Relaxed crystal structures

ZnBeSi2N4 (Pc), no spin, relaxed in r2SCAN:
{"group": "Pn", "cell": {"a": 6.003, "b": 5.116, "c": 4.849, "beta": 90.01}, "sites": [["Zn", "2a", 0.625, 0.8336, 0], ["Be", "2a", 0.8732, 0.3403, 0.0018], ["Si", "2a", 0.1259, 0.8209, 0.0004], ["Si", "2a", 0.3754, 0.3351, 0.0002], ["N", "2a", 0.6334, 0.8461, 0.4172], ["N", "2a", 0.851, 0.3505, 0.3676], ["N", "2a", 0.1207, 0.7927, 0.3603], ["N", "2a", 0.3994, 0.3417, 0.3598]]}
